Relaxed structures: Fm-3m CaF2(110) on Fm-3m CsF(100)

5 cells of CaF2(110) on 6 of CsF(100), with [1-11] along [01-3]; the film is strained by +4.0% and −1.9% in the plane and −0.3% along its normal. The learned potential PET-MAD placed the film on the substrate, for up to three pairs of terminations. DFT then relaxed up to 6 Å on each side of the interface, with the rest of the substrate held and the rest of the film rigid, and the same atoms of each slab alone.

The interface (50 Ca, 42 Cs and 142 F atoms), relaxed in r2SCAN+rVV10:
234
Lattice="4.2077 8.4155 0 -8.4155 8.4155 0 0 0 51.2" pbc="T T F"
Cs -0.002 0.002 6.622
Cs -4.21 4.209 6.622
Cs -0.002 4.209 6.622
Cs -4.21 8.417 6.622
Cs -0.002 8.417 6.622
Cs -4.21 12.625 6.622
F -2.109 6.312 6.733
F 2.099 6.312 6.733
F -6.317 10.52 6.733
F -2.109 10.52 6.733
F 2.099 10.52 6.733
F -2.109 14.728 6.733
F -0.001 0.008 9.566
Cs -2.097 2.112 9.636
F -4.209 4.216 9.566
F -0.001 4.216 9.566
Cs -6.305 6.32 9.636
Cs -2.097 6.32 9.636
Cs 2.111 6.32 9.636
F -4.209 8.424 9.566
F -0.001 8.424 9.566
Cs -6.305 10.527 9.636
Cs -2.097 10.527 9.636
F -4.209 12.632 9.566
Cs 0 0 12.625
F -2.104 2.104 12.625
Cs -4.208 4.208 12.625
Cs 0 4.208 12.625
F -6.312 6.312 12.625
F -2.104 6.312 12.625
F 2.104 6.312 12.625
Cs -4.208 8.415 12.625
Cs 0 8.416 12.625
F -6.312 10.519 12.625
F -2.104 10.519 12.625
Cs -4.208 12.623 12.625
F 0 0 15.6
Cs -2.104 2.104 15.6
F -4.208 4.208 15.6
F 0 4.208 15.6
Cs -6.312 6.312 15.6
Cs -2.104 6.312 15.6
Cs 2.104 6.312 15.6
F -4.208 8.415 15.6
F 0 8.416 15.6
Cs -6.312 10.519 15.6
Cs -2.104 10.519 15.6
F -4.208 12.623 15.6
Cs 0 0 18.575
F -2.104 2.104 18.575
Cs -4.208 4.208 18.575
Cs 0 4.208 18.575
F -6.312 6.312 18.575
F -2.104 6.312 18.575
F 2.104 6.312 18.575
Cs -4.208 8.415 18.575
Cs 0 8.416 18.575
F -6.312 10.519 18.575
F -2.104 10.519 18.575
Cs -4.208 12.623 18.575
F -0.007 8.384 21.379
Cs -2.109 10.504 21.432
Cs 2.1 6.282 21.451
F -4.119 4.142 21.648
F -0.133 4.235 21.639
Cs -6.223 6.263 21.635
Cs -2.202 6.314 21.632
F -8.316 8.382 21.592
F -4.324 8.446 21.599
F -4.184 12.617 21.601
Cs 2.16 10.461 21.656
Cs -6.411 10.594 21.709
F 2.225 6.09 24.189
Cs -0.098 8.355 24.182
F -2.166 10.508 24.189
Cs -3.995 12.649 24.46
Cs -4.428 8.769 24.744
Cs -4.114 16.41 24.718
Cs -0.09 4.711 25.029
F -5.722 6.053 25.123
Cs 0.151 12.038 25.058
F -2.167 6.926 25.164
F 1.999 9.703 25.173
F -7.091 10.607 25.152
F 0.474 7.092 27.163
F -0.667 9.553 27.172
F -2.114 12.177 27.247
F -1.431 2.907 27.296
F 1.891 4.478 27.299
F -2.995 5.347 27.318
F -5.204 10.487 27.341
F -3.42 14.577 27.326
F -0.289 0.397 27.386
Ca 0.87 2.374 27.387
Ca -5.295 5.869 27.379
Ca -1.844 7.415 27.351
F -4.124 7.842 27.373
Ca 1.647 9.226 27.357
Ca -4.324 12.534 27.717
Ca -2.207 4.118 29.139
Ca 1.132 5.823 29.134
Ca -1.339 10.824 29.116
F 0.161 3.705 29.229
F -1.158 6.208 29.184
F -5.845 7.064 29.243
F 2.174 7.911 29.203
F -2.383 8.736 29.197
Ca -4.701 9.141 29.218
F 0.958 10.445 29.183
F -0.386 12.94 29.215
Ca -3.92 15.926 29.219
F -6.986 9.588 29.251
F -3.631 11.249 29.366
F -4.984 13.824 29.374
F -0.323 0.333 31.122
Ca 0.739 2.453 31.144
F -1.585 2.862 31.114
F -2.833 5.371 31.107
Ca -5.154 5.779 31.141
F 0.523 7.054 31.113
Ca -1.78 7.478 31.134
F -4.092 7.899 31.12
Ca 1.571 9.173 31.136
F -0.732 9.596 31.106
F 1.776 4.541 31.161
F -5.361 10.422 31.157
F -1.982 12.108 31.164
Ca -4.308 12.533 31.231
F -3.257 14.645 31.158
F 0.11 3.688 33.045
Ca -2.207 4.117 33.046
F -4.525 4.547 33.046
Ca 1.159 5.8 33.046
F -1.159 6.23 33.046
F -5.781 7.054 33.045
F 2.207 7.913 33.046
F -2.414 8.737 33.045
Ca -4.732 9.166 33.046
F -7.05 9.596 33.046
F 0.952 10.42 33.045
Ca -1.365 10.85 33.046
F -3.684 11.279 33.046
F -4.939 13.786 33.045
Ca -3.89 15.899 33.046
F -0.31 0.321 34.959
Ca 0.738 2.434 34.959
F -1.58 2.864 34.96
F 1.787 4.547 34.96
F -2.835 5.371 34.959
Ca -5.152 5.8 34.959
F 0.531 7.054 34.959
Ca -1.786 7.483 34.959
F -4.104 7.913 34.96
Ca 1.58 9.166 34.959
F -0.738 9.596 34.96
F -5.36 10.42 34.959
F -1.994 12.103 34.959
Ca -4.311 12.533 34.959
F -3.263 14.645 34.96
F 0.11 3.688 36.872
Ca -2.207 4.117 36.873
F -4.525 4.547 36.873
Ca 1.159 5.8 36.873
F -1.159 6.23 36.873
F -5.781 7.054 36.872
F 2.207 7.913 36.873
F -2.414 8.737 36.872
Ca -4.732 9.166 36.873
F -7.05 9.596 36.873
F 0.952 10.42 36.872
Ca -1.365 10.85 36.873
F -3.684 11.279 36.873
F -4.939 13.786 36.872
Ca -3.89 15.899 36.873
F -0.31 0.321 38.786
Ca 0.738 2.434 38.787
F -1.58 2.864 38.787
F 1.787 4.547 38.787
F -2.835 5.371 38.786
Ca -5.152 5.8 38.787
F 0.531 7.054 38.786
Ca -1.786 7.483 38.787
F -4.104 7.913 38.787
Ca 1.58 9.166 38.787
F -0.738 9.596 38.787
F -5.36 10.42 38.786
F -1.994 12.103 38.786
Ca -4.311 12.533 38.787
F -3.263 14.645 38.787
F 0.111 3.688 40.709
Ca -2.206 4.117 40.671
F -4.524 4.544 40.708
Ca 1.16 5.801 40.671
F -1.158 6.227 40.708
F -5.78 7.054 40.709
F 2.208 7.91 40.708
F -2.414 8.737 40.709
Ca -4.731 9.167 40.671
F -7.049 9.594 40.708
F 0.952 10.421 40.709
Ca -1.365 10.85 40.671
F -3.682 11.277 40.708
F -4.938 13.787 40.709
Ca -3.889 15.899 40.671
F -0.314 0.337 42.586
F -1.573 2.855 42.587
F 1.793 4.538 42.587
F -2.838 5.386 42.586
F 0.528 7.069 42.586
F -4.098 7.904 42.587
F -0.732 9.587 42.587
F -5.363 10.435 42.586
F -1.997 12.119 42.586
F -3.256 14.637 42.587
Ca 0.74 2.437 42.707
Ca -5.151 5.803 42.707
Ca -1.784 7.486 42.707
Ca 1.582 9.169 42.707
Ca -4.309 12.535 42.707
Ca -2.204 4.12 44.34
Ca 1.162 5.803 44.34
Ca -4.729 9.169 44.34
Ca -1.363 10.853 44.34
Ca -3.887 15.902 44.34
F 0.068 3.779 44.546
F -1.112 6.145 44.543
F -5.823 7.146 44.546
F 2.254 7.828 44.543
F -2.457 8.829 44.546
F -7.003 9.511 44.543
F 0.909 10.512 44.546
F -3.637 11.195 44.543
F -0.27 12.878 44.543
F -4.981 13.878 44.546

The strained slab of Fm-3m CaF2(110) alone (50 Ca and 100 F atoms), relaxed in r2SCAN+rVV10:
150
Lattice="4.2077 8.4155 0 -8.4155 8.4155 0 0 0 30.72" pbc="T T F"
F -0.35 0.405 6.751
F -1.536 2.777 6.751
F 1.83 4.46 6.752
F -2.874 5.455 6.751
F 0.492 7.137 6.751
F -4.06 7.826 6.751
F -0.694 9.51 6.751
F -5.399 10.504 6.751
F -2.033 12.187 6.751
F -3.219 14.559 6.751
Ca 0.741 2.433 6.938
Ca -5.15 5.799 6.937
Ca -1.784 7.482 6.937
Ca 1.582 9.165 6.937
Ca -4.309 12.531 6.937
Ca -2.205 4.115 8.58
Ca 1.161 5.798 8.58
Ca -4.73 9.165 8.58
Ca -1.364 10.848 8.58
Ca -3.888 15.897 8.58
F 0.107 3.698 8.695
F -4.518 4.533 8.695
F -1.152 6.216 8.695
F -5.784 7.065 8.695
F 2.214 7.899 8.695
F -2.418 8.748 8.695
F -7.043 9.582 8.695
F 0.948 10.431 8.695
F -3.676 11.266 8.695
F -4.942 13.797 8.695
F -0.31 0.322 10.574
Ca 0.739 2.431 10.612
F -1.578 2.858 10.574
F 1.788 4.541 10.574
F -2.834 5.371 10.574
Ca -5.152 5.798 10.612
F 0.532 7.054 10.574
Ca -1.785 7.481 10.612
F -4.103 7.907 10.574
Ca 1.581 9.164 10.612
F -0.736 9.59 10.574
F -5.359 10.42 10.574
F -1.993 12.103 10.574
Ca -4.31 12.53 10.612
F -3.261 14.639 10.574
F 0.11 3.685 12.49
Ca -2.207 4.114 12.491
F -4.525 4.544 12.491
Ca 1.159 5.797 12.491
F -1.159 6.227 12.491
F -5.78 7.051 12.49
F 2.207 7.91 12.491
F -2.414 8.734 12.49
Ca -4.731 9.163 12.491
F -7.05 9.593 12.491
F 0.952 10.417 12.49
Ca -1.365 10.847 12.491
F -3.683 11.276 12.491
F -4.939 13.783 12.49
Ca -3.89 15.896 12.491
F -0.31 0.318 14.404
Ca 0.739 2.431 14.405
F -1.58 2.861 14.405
F 1.787 4.544 14.405
F -2.835 5.368 14.404
Ca -5.152 5.797 14.405
F 0.531 7.051 14.404
Ca -1.786 7.48 14.405
F -4.104 7.91 14.405
Ca 1.58 9.163 14.405
F -0.738 9.593 14.405
F -5.36 10.417 14.404
F -1.993 12.1 14.404
Ca -4.311 12.53 14.405
F -3.263 14.642 14.405
F 0.11 3.685 16.318
Ca -2.207 4.114 16.318
F -4.525 4.544 16.319
Ca 1.159 5.797 16.318
F -1.159 6.227 16.319
F -5.78 7.051 16.318
F 2.207 7.91 16.319
F -2.414 8.734 16.318
Ca -4.731 9.163 16.318
F -7.05 9.593 16.319
F 0.952 10.417 16.318
Ca -1.365 10.847 16.318
F -3.683 11.276 16.319
F -4.939 13.783 16.318
Ca -3.89 15.896 16.318
F -0.31 0.318 18.231
Ca 0.739 2.431 18.232
F -1.58 2.861 18.232
F 1.787 4.544 18.232
F -2.835 5.368 18.231
Ca -5.152 5.797 18.232
F 0.531 7.051 18.231
Ca -1.786 7.48 18.232
F -4.104 7.91 18.232
Ca 1.58 9.163 18.232
F -0.738 9.593 18.232
F -5.36 10.417 18.231
F -1.993 12.1 18.231
Ca -4.311 12.53 18.232
F -3.263 14.642 18.232
Ca -2.206 4.114 20.116
Ca 1.16 5.798 20.116
Ca -4.731 9.164 20.116
Ca -1.365 10.847 20.116
Ca -3.889 15.896 20.116
F 0.111 3.685 20.154
F -4.524 4.541 20.154
F -1.158 6.224 20.154
F -5.78 7.051 20.154
F 2.208 7.907 20.154
F -2.414 8.734 20.154
F -7.048 9.591 20.154
F 0.953 10.418 20.154
F -3.682 11.274 20.154
F -4.938 13.784 20.154
F -0.314 0.334 22.031
F -1.573 2.852 22.032
F 1.793 4.535 22.032
F -2.838 5.383 22.031
F 0.528 7.066 22.031
F -4.098 7.901 22.032
F -0.731 9.584 22.032
F -5.363 10.432 22.031
F -1.997 12.116 22.031
F -3.256 14.634 22.032
Ca 0.74 2.434 22.153
Ca -5.151 5.8 22.153
Ca -1.784 7.483 22.153
Ca 1.582 9.166 22.153
Ca -4.309 12.532 22.153
Ca -2.204 4.117 23.785
Ca 1.162 5.8 23.785
Ca -4.729 9.166 23.785
Ca -1.362 10.85 23.785
Ca -3.887 15.899 23.785
F 0.068 3.776 23.991
F -1.112 6.142 23.988
F -5.823 7.143 23.991
F 2.254 7.825 23.988
F -2.457 8.826 23.991
F -7.003 9.508 23.988
F 0.909 10.509 23.991
F -3.636 11.191 23.988
F -0.27 12.875 23.988
F -4.981 13.875 23.991
